Relaxed surfaces of Cr2Mg3F12 (P21/c)

Miller indices refer to the conventional cell with roughly a = 9.3 Å, b = 4.7 Å, c = 10.1 Å, beta = 117.4°. A slab's termination, or an adsorbate's site, needn't be the most stable one. Unless it was free, the lattice is the bulk crystal's, which may come from another functional.

A (10-1) slab (8 Cr, 48 F and 12 Mg atoms), relaxed in r2SCAN:
68
Lattice="9.2757 0 0 0 10.0881 0 0 0 22.6355" pbc="T T F"
F 6.222 6.525 6.827
F 3.514 2.916 7.131
F 7.959 3.373 7.338
F 3.69 8.161 7.403
Mg 7.005 5.007 7.596
Mg 5.458 7.873 7.886
F 6.182 9.562 8.294
F 0.948 4.245 8.423
F 5.42 4.318 8.41
Cr 4.473 2.592 8.586
Cr 9.224 2.699 8.61
F 1.489 9.495 8.571
F 8.343 1.012 8.65
F 8.093 5.924 8.732
Mg 2.34 7.715 8.651
F 3.677 0.895 8.826
F 3.098 5.995 8.914
F 6.018 1.916 9.522
F 1.356 1.939 9.631
F 5.311 7.126 9.674
Cr 7.002 0.29 9.823
F 0.883 7.157 9.788
Mg 0.176 5.318 9.937
Cr 2.29 0.33 10.013
F 8.465 3.544 10.024
Mg 4.457 5.268 10.03
F 3.792 3.427 10.065
F 7.899 8.765 10.131
F 3.172 8.695 10.223
F 5.565 9.762 11.003
F 6.026 4.946 11.149
F 0.903 9.823 11.194
F 7.803 1.083 11.322
F 1.469 4.89 11.31
Mg 4.636 8.03 11.317
Mg 9.274 8.03 11.316
F 8.369 6.238 11.439
F 3.246 1.027 11.484
F 3.707 6.298 11.629
F 6.101 7.366 12.41
F 1.373 7.295 12.502
Mg 4.815 0.704 12.603
F 0.807 2.428 12.608
F 5.48 2.545 12.568
Cr 6.982 5.642 12.62
Mg 9.096 0.654 12.696
Cr 2.271 5.683 12.81
F 8.389 8.903 12.844
F 7.917 4.034 13.001
F 3.961 8.935 12.959
F 3.255 4.056 13.11
F 6.175 10.065 13.718
F 5.596 5.077 13.807
F 1.179 0.049 13.902
Cr 0.049 3.274 14.022
Cr 4.798 3.38 14.047
F 0.93 4.961 13.982
Mg 6.933 8.345 13.982
F 7.784 6.565 14.062
F 3.852 1.654 14.222
F 8.325 1.728 14.21
F 3.091 6.499 14.338
Mg 3.815 8.188 14.748
Mg 2.267 0.966 15.038
F 5.582 7.9 15.23
F 1.314 2.6 15.294
F 5.757 3.056 15.503
F 3.05 9.536 15.807

A (10-1) slab with CO added as an adsorbate (1 C, 8 Cr, 48 F, 12 Mg and 1 O atoms), relaxed in r2SCAN with the first 39 atoms held:
70
Lattice="9.2757 0 0 0 10.0881 0 0 0 22.6355" pbc="T T F"
F 6.222 6.525 5.577
F 3.514 2.916 5.881
F 7.959 3.373 6.088
F 3.69 8.161 6.153
Mg 7.005 5.007 6.346
Mg 5.458 7.873 6.636
F 6.182 9.562 7.044
F 0.948 4.245 7.173
F 5.42 4.318 7.16
Cr 4.473 2.592 7.336
F 1.489 9.495 7.321
F 8.343 1.012 7.4
Cr 9.224 2.699 7.36
Mg 2.34 7.715 7.401
F 8.093 5.924 7.482
F 3.677 0.895 7.576
F 3.098 5.995 7.664
F 6.018 1.916 8.272
F 1.356 1.939 8.381
F 5.311 7.126 8.424
F 0.883 7.157 8.538
Cr 7.002 0.29 8.573
Mg 0.176 5.318 8.687
Cr 2.29 0.33 8.763
F 3.792 3.427 8.815
F 8.465 3.544 8.774
Mg 4.457 5.268 8.78
F 7.899 8.765 8.881
F 3.172 8.695 8.973
F 5.565 9.762 9.753
F 6.026 4.946 9.899
F 0.903 9.823 9.944
F 7.803 1.083 10.072
F 1.469 4.89 10.06
Mg 4.636 8.03 10.067
Mg 9.274 8.03 10.066
F 3.246 1.027 10.234
F 8.369 6.238 10.189
F 3.707 6.298 10.379
F 6.086 7.334 11.181
Mg 4.824 0.706 11.335
F 5.476 2.534 11.316
F 1.363 7.286 11.263
Cr 6.994 5.613 11.365
Mg 9.089 0.682 11.469
F 0.817 2.42 11.483
Cr 2.273 5.683 11.555
F 8.377 8.908 11.585
F 7.976 4.027 11.678
F 3.965 8.929 11.706
F 3.296 4.047 11.806
F 6.163 10.059 12.485
F 5.696 4.969 12.621
F 1.11 0.028 12.721
F 0.98 4.939 12.744
Mg 6.934 8.334 12.72
Cr 4.701 3.363 12.811
F 7.793 6.541 12.82
F 3.829 1.609 12.934
Cr 9.265 3.302 12.884
F 8.241 1.749 12.991
F 3.121 6.499 13.063
Mg 3.835 8.186 13.499
Mg 2.248 0.966 13.799
F 5.603 7.89 13.989
F 1.263 2.564 14.126
C 8.241 4.213 14.543
F 4.653 3.538 14.586
F 3.064 9.535 14.551
O 7.734 4.66 15.435

A (10-1) slab with CO added as an adsorbate (1 C, 8 Cr, 48 F, 12 Mg and 1 O atoms), relaxed in r2SCAN with the first 39 atoms held:
70
Lattice="9.2757 0 0 0 10.0881 0 0 0 22.6355" pbc="T T F"
F 6.222 6.525 5.577
F 3.514 2.916 5.881
F 7.959 3.373 6.088
F 3.69 8.161 6.153
Mg 7.005 5.007 6.346
Mg 5.458 7.873 6.636
F 6.182 9.562 7.044
F 0.948 4.245 7.173
F 5.42 4.318 7.16
Cr 4.473 2.592 7.336
F 1.489 9.495 7.321
F 8.343 1.012 7.4
Cr 9.224 2.699 7.36
Mg 2.34 7.715 7.401
F 8.093 5.924 7.482
F 3.677 0.895 7.576
F 3.098 5.995 7.664
F 6.018 1.916 8.272
F 1.356 1.939 8.381
F 5.311 7.126 8.424
F 0.883 7.157 8.538
Cr 7.002 0.29 8.573
Mg 0.176 5.318 8.687
Cr 2.29 0.33 8.763
F 3.792 3.427 8.815
F 8.465 3.544 8.774
Mg 4.457 5.268 8.78
F 7.899 8.765 8.881
F 3.172 8.695 8.973
F 5.565 9.762 9.753
F 6.026 4.946 9.899
F 0.903 9.823 9.944
F 7.803 1.083 10.072
F 1.469 4.89 10.06
Mg 4.636 8.03 10.067
Mg 9.274 8.03 10.066
F 3.246 1.027 10.234
F 8.369 6.238 10.189
F 3.707 6.298 10.379
F 1.383 7.312 11.248
F 6.092 7.356 11.173
Mg 4.817 0.703 11.345
F 0.792 2.434 11.305
F 5.464 2.534 11.319
Cr 6.977 5.629 11.368
Mg 9.117 0.664 11.466
Cr 2.267 5.7 11.55
F 8.418 8.907 11.616
F 7.929 4.035 11.688
F 3.973 8.925 11.704
F 3.234 4.033 11.837
F 6.183 10.068 12.479
F 5.644 4.985 12.594
Cr 0.061 3.296 12.72
F 0.92 4.994 12.706
Mg 6.943 8.341 12.726
F 1.17 0.172 12.765
Cr 4.668 3.372 12.801
F 7.781 6.551 12.812
F 8.279 1.789 12.943
F 3.853 1.596 12.967
F 3.111 6.491 13.061
Mg 3.836 8.169 13.487
Mg 2.299 1.012 13.974
F 1.274 2.662 14.014
F 5.606 7.907 13.987
F 4.374 3.656 14.552
F 3.045 9.46 14.569
C 3.053 1.862 16.091
O 3.419 2.235 17.082

A (10-1) slab with CO added as an adsorbate (1 C, 8 Cr, 48 F, 12 Mg and 1 O atoms), relaxed in r2SCAN with the first 39 atoms held:
70
Lattice="9.2757 0 0 0 10.0881 0 0 0 22.6355" pbc="T T F"
F 6.222 6.525 5.577
F 3.514 2.916 5.881
F 7.959 3.373 6.088
F 3.69 8.161 6.153
Mg 7.005 5.007 6.346
Mg 5.458 7.873 6.636
F 6.182 9.562 7.044
F 0.948 4.245 7.173
F 5.42 4.318 7.16
Cr 4.473 2.592 7.336
F 1.489 9.495 7.321
F 8.343 1.012 7.4
Cr 9.224 2.699 7.36
Mg 2.34 7.715 7.401
F 8.093 5.924 7.482
F 3.677 0.895 7.576
F 3.098 5.995 7.664
F 6.018 1.916 8.272
F 1.356 1.939 8.381
F 5.311 7.126 8.424
F 0.883 7.157 8.538
Cr 7.002 0.29 8.573
Mg 0.176 5.318 8.687
Cr 2.29 0.33 8.763
F 3.792 3.427 8.815
F 8.465 3.544 8.774
Mg 4.457 5.268 8.78
F 7.899 8.765 8.881
F 3.172 8.695 8.973
F 5.565 9.762 9.753
F 6.026 4.946 9.899
F 0.903 9.823 9.944
F 7.803 1.083 10.072
F 1.469 4.89 10.06
Mg 4.636 8.03 10.067
Mg 9.274 8.03 10.066
F 3.246 1.027 10.234
F 8.369 6.238 10.189
F 3.707 6.298 10.379
F 6.092 7.348 11.172
F 1.366 7.284 11.264
Mg 4.811 0.699 11.351
F 0.814 2.426 11.437
F 5.499 2.534 11.352
Cr 6.991 5.626 11.37
Mg 9.093 0.671 11.456
Cr 2.275 5.674 11.555
F 8.375 8.909 11.582
F 7.952 4.031 11.722
F 3.956 8.929 11.707
F 3.291 4.053 11.804
F 6.155 10.054 12.483
F 5.638 5.034 12.594
F 1.143 0.012 12.674
F 0.972 4.935 12.744
Mg 6.934 8.34 12.724
Cr 4.765 3.367 12.808
F 7.792 6.56 12.814
F 3.821 1.643 12.949
Cr 0.019 3.278 12.853
F 8.291 1.721 12.982
F 3.116 6.482 13.082
Mg 3.83 8.174 13.493
Mg 2.251 0.94 13.781
F 5.597 7.88 13.984
F 1.308 2.562 14.093
F 5.555 3.083 14.38
O 8.284 4.148 14.542
F 3.058 9.519 14.549
C 7.642 4.633 15.341

A (10-1) slab with CO added as an adsorbate (1 C, 8 Cr, 48 F, 12 Mg and 1 O atoms), relaxed in r2SCAN with the first 39 atoms held:
70
Lattice="9.2757 0 0 0 10.0881 0 0 0 22.6355" pbc="T T F"
F 6.222 6.525 5.577
F 3.514 2.916 5.881
F 7.959 3.373 6.088
F 3.69 8.161 6.153
Mg 7.005 5.007 6.346
Mg 5.458 7.873 6.636
F 6.182 9.562 7.044
F 0.948 4.245 7.173
F 5.42 4.318 7.16
Cr 4.473 2.592 7.336
F 1.489 9.495 7.321
F 8.343 1.012 7.4
Cr 9.224 2.699 7.36
Mg 2.34 7.715 7.401
F 8.093 5.924 7.482
F 3.677 0.895 7.576
F 3.098 5.995 7.664
F 6.018 1.916 8.272
F 1.356 1.939 8.381
F 5.311 7.126 8.424
F 0.883 7.157 8.538
Cr 7.002 0.29 8.573
Mg 0.176 5.318 8.687
Cr 2.29 0.33 8.763
F 3.792 3.427 8.815
F 8.465 3.544 8.774
Mg 4.457 5.268 8.78
F 7.899 8.765 8.881
F 3.172 8.695 8.973
F 5.565 9.762 9.753
F 6.026 4.946 9.899
F 0.903 9.823 9.944
F 7.803 1.083 10.072
F 1.469 4.89 10.06
Mg 4.636 8.03 10.067
Mg 9.274 8.03 10.066
F 3.246 1.027 10.234
F 8.369 6.238 10.189
F 3.707 6.298 10.379
F 6.083 7.35 11.204
Mg 4.836 0.702 11.333
F 5.494 2.527 11.319
F 1.371 7.304 11.257
F 0.821 2.392 11.363
Cr 6.981 5.633 11.375
Mg 9.077 0.646 11.455
Cr 2.27 5.7 11.553
F 8.375 8.898 11.569
F 7.959 4.037 11.706
F 3.952 8.937 11.7
F 3.251 4.04 11.812
F 6.164 10.054 12.494
F 5.659 4.98 12.606
F 1.1 0.065 12.745
F 0.952 4.961 12.732
Cr 0.068 3.281 12.752
Cr 4.674 3.375 12.793
F 7.799 6.532 12.818
Mg 6.983 8.345 12.811
F 3.842 1.598 12.921
F 8.279 1.772 12.963
F 3.102 6.51 13.06
Mg 3.836 8.188 13.49
Mg 2.275 0.983 13.818
F 1.283 2.596 14.049
F 5.582 7.877 14.008
F 4.335 3.642 14.525
C 8.322 9.155 14.621
F 3.056 9.531 14.551
O 8.906 9.562 15.487

A (10-1) slab (8 Cr, 48 F and 12 Mg atoms), relaxed in r2SCAN with the first 39 atoms held:
68
Lattice="9.2757 0 0 0 10.0881 0 0 0 22.6355" pbc="T T F"
F 6.222 6.525 5.577
F 3.514 2.916 5.881
F 7.959 3.373 6.088
F 3.69 8.161 6.153
Mg 7.005 5.007 6.346
Mg 5.458 7.873 6.636
F 6.182 9.562 7.044
F 0.948 4.245 7.173
F 5.42 4.318 7.16
Cr 4.473 2.592 7.336
F 1.489 9.495 7.321
F 8.343 1.012 7.4
Cr 9.224 2.699 7.36
Mg 2.34 7.715 7.401
F 8.093 5.924 7.482
F 3.677 0.895 7.576
F 3.098 5.995 7.664
F 6.018 1.916 8.272
F 1.356 1.939 8.381
F 5.311 7.126 8.424
F 0.883 7.157 8.538
Cr 7.002 0.29 8.573
Mg 0.176 5.318 8.687
Cr 2.29 0.33 8.763
F 3.792 3.427 8.815
F 8.465 3.544 8.774
Mg 4.457 5.268 8.78
F 7.899 8.765 8.881
F 3.172 8.695 8.973
F 5.565 9.762 9.753
F 6.026 4.946 9.899
F 0.903 9.823 9.944
F 7.803 1.083 10.072
F 1.469 4.89 10.06
Mg 4.636 8.03 10.067
Mg 9.274 8.03 10.066
F 3.246 1.027 10.234
F 8.369 6.238 10.189
F 3.707 6.298 10.379
F 6.088 7.346 11.175
Mg 4.836 0.71 11.335
F 5.49 2.535 11.318
F 1.376 7.306 11.251
F 0.817 2.412 11.35
Cr 6.984 5.624 11.372
Mg 9.089 0.655 11.46
Cr 2.271 5.701 11.553
F 8.394 8.899 11.598
F 7.958 4.038 11.716
F 3.978 8.935 11.713
F 3.251 4.041 11.815
F 6.195 10.072 12.472
F 5.657 4.987 12.602
F 1.149 0.082 12.709
F 0.949 4.974 12.731
Mg 6.936 8.336 12.73
Cr 0.078 3.286 12.755
Cr 4.673 3.378 12.798
F 7.786 6.552 12.812
F 3.853 1.598 12.932
F 8.298 1.776 12.963
F 3.111 6.514 13.057
Mg 3.829 8.192 13.509
Mg 2.279 0.985 13.832
F 1.301 2.609 14.044
F 5.599 7.915 13.991
F 4.33 3.658 14.526
F 3.065 9.539 14.569
